Relaxed structures: GaAs0.125P0.875/Al0.4375Ga0.5625As on GaAs(001)

Each layer is strained to the substrate's lattice, and an alloy is one quasirandom cell.

A superlattice of the two layers (Al10As28Ga38P20), relaxed in r2SCAN:
96
Lattice="7.9917 0 0 0 7.9917 0 0 0 32.8696" pbc="T T T"
Ga 4.048 0 0.634
Ga 7.943 7.981 0.614
Ga 4.002 3.996 0.672
Ga 7.987 4.007 0.651
P 1.988 4.005 1.976
P 6.004 4.005 1.981
As 1.99 7.983 1.972
P 6.005 7.983 1.982
Ga 1.95 2.043 3.31
Ga 6.041 2.001 3.28
Ga 1.994 5.95 3.346
Ga 5.998 5.991 3.317
As 4.001 2.004 4.642
P 4.001 5.986 4.644
P 7.986 5.987 4.649
P 7.986 2.006 4.65
Ga 4.001 4.039 6
Ga 7.985 3.999 5.971
Ga 3.995 7.947 5.99
Ga 0.001 7.989 5.961
P 1.992 4.003 7.292
P 5.999 4.003 7.29
P 1.992 7.985 7.291
P 5.999 7.984 7.288
Ga 1.998 1.998 8.6
Ga 5.993 2.004 8.589
Ga 1.992 5.995 8.611
Ga 6 5.988 8.6
P 4.003 2.004 9.909
P 7.984 2.004 9.909
P 4.003 5.989 9.912
P 7.984 5.988 9.91
Ga 4.041 0.002 11.209
Ga 3.999 3.995 11.239
Ga 7.988 4.002 11.23
Ga 7.948 7.985 11.199
P 1.991 4.003 12.55
P 5.999 4.001 12.551
As 1.993 7.986 12.557
P 6.001 7.986 12.556
Ga 1.952 2.045 13.889
Ga 6.037 2.002 13.853
Ga 1.998 5.947 13.923
Ga 5.993 5.989 13.885
As 4.003 2.007 15.23
P 7.981 2.007 15.231
P 4.004 5.984 15.225
P 7.981 5.985 15.225
Al 7.982 4.002 16.547
Al 0 7.986 16.53
Ga 4.008 4.043 16.593
Ga 3.996 7.944 16.575
As 1.987 4.003 17.968
As 6.006 4.005 17.988
As 1.985 7.985 17.966
As 6.006 7.982 17.967
Al 1.999 1.999 19.372
Ga 5.991 1.995 19.382
Ga 1.989 5.993 19.387
Ga 6.001 5.997 19.397
As 0.003 1.994 20.792
As 3.993 1.997 20.79
As 0.002 5.999 20.812
As 3.994 5.995 20.794
Al 0 0.004 22.215
Ga 3.997 0 22.208
Ga 3.998 3.996 22.205
Ga 7.991 3.994 22.208
As 1.998 0.002 23.624
As 5.993 0.003 23.626
As 2.001 3.994 23.625
As 5.992 3.992 23.626
Al 1.999 1.997 25.036
Al 5.992 1.996 25.044
Al 1.998 5.995 25.03
Ga 5.99 5.993 25.036
As 3.993 1.998 26.45
As 0.003 5.995 26.449
As 3.991 5.994 26.449
As 0.003 1.996 26.451
Ga 3.998 -0.001 27.87
Al 0.005 3.997 27.858
Ga 3.994 3.996 27.864
Al 0.001 7.99 27.865
As 1.997 0.003 29.284
As 5.995 0.002 29.282
As 1.998 3.993 29.283
As 5.996 3.993 29.261
Al 2.003 1.998 30.702
Ga 5.991 2.009 30.69
Ga 2.005 5.994 30.696
Ga 5.985 5.982 30.678
As 4.004 2.008 32.11
As 7.986 2.007 32.102
As 4.006 5.984 32.108
As 7.982 5.985 32.082
